Relaxed surfaces of PtCu3 (Pm-3m)

Miller indices refer to the conventional cell with roughly a = 3.7 Å. A slab's termination, or an adsorbate's site, needn't be the most stable one. Unless it was free, the lattice is the bulk crystal's, which may come from another functional.

A (111) slab (12 Cu and 4 Pt atoms), relaxed in RPBE:
16
Lattice="5.3218 0 0 2.6609 4.6088 0 0 0 20.7379" pbc="T T F"
Cu 2.661 0.023 7.123
Cu 1.35 2.293 7.123
Cu 3.971 2.293 7.123
Pt 0 0 7.168
Cu 1.338 0.773 9.291
Cu 3.983 0.773 9.291
Cu 2.661 3.063 9.291
Pt 5.322 3.073 9.282
Cu 5.322 1.545 11.446
Cu 3.999 3.836 11.446
Cu 6.644 3.836 11.446
Pt 2.661 1.536 11.456
Pt 0 0 13.57
Cu 4.011 2.316 13.614
Cu 6.632 2.316 13.614
Cu 5.322 4.586 13.614

A (111) slab with CO added as an adsorbate (1 C, 12 Cu, 1 O and 4 Pt atoms), relaxed in RPBE with the first 8 atoms held:
18
Lattice="5.3218 0 0 2.6609 4.6088 0 0 0 20.7379" pbc="T T F"
Pt 0 0 5.918
Cu 2.661 0.023 5.873
Cu 1.35 2.293 5.873
Cu 3.971 2.293 5.873
Cu 1.338 0.773 8.041
Cu 3.983 0.773 8.041
Cu 2.661 3.063 8.041
Pt 5.322 3.073 8.032
Pt 2.66 1.536 10.207
Cu 5.321 1.513 10.213
Cu 3.971 3.851 10.21
Cu 6.673 3.853 10.212
Cu 4.015 2.315 12.331
Cu 6.628 2.316 12.332
Cu 5.322 4.583 12.331
Pt 2.661 4.607 12.526
C 2.665 4.597 14.402
O 2.668 4.586 15.56
